Relaxed crystal structures

TiRe (Pm-3m), relaxed in PBEsol:
{"group": "Pm-3m", "cell": {"a": 3.083}, "sites": [["Ti", "1a", 0, 0, 0], ["Re", "1b", 0.5, 0.5, 0.5]]}
